Relaxed crystal structures

Li2ZrCl6 (R-3), relaxed in r2SCAN+rVV10:
{"group": "R-3", "cell": {"a": 6.307, "c": 17.495}, "sites": [["Li", "6c", 0, 0, 0.3331], ["Zr", "3a", 0, 0, 0], ["Cl", "18f", 0.0009, 0.3246, 0.0798]]}

Ca2SnCl6 (R-3), relaxed in r2SCAN+rVV10:
{"group": "R-3", "cell": {"a": 7.155, "c": 17.177}, "sites": [["Ca", "6c", 0, 0, 0.3342], ["Sn", "3a", 0, 0, 0], ["Cl", "18f", -0.0018, 0.3439, 0.0827]]}
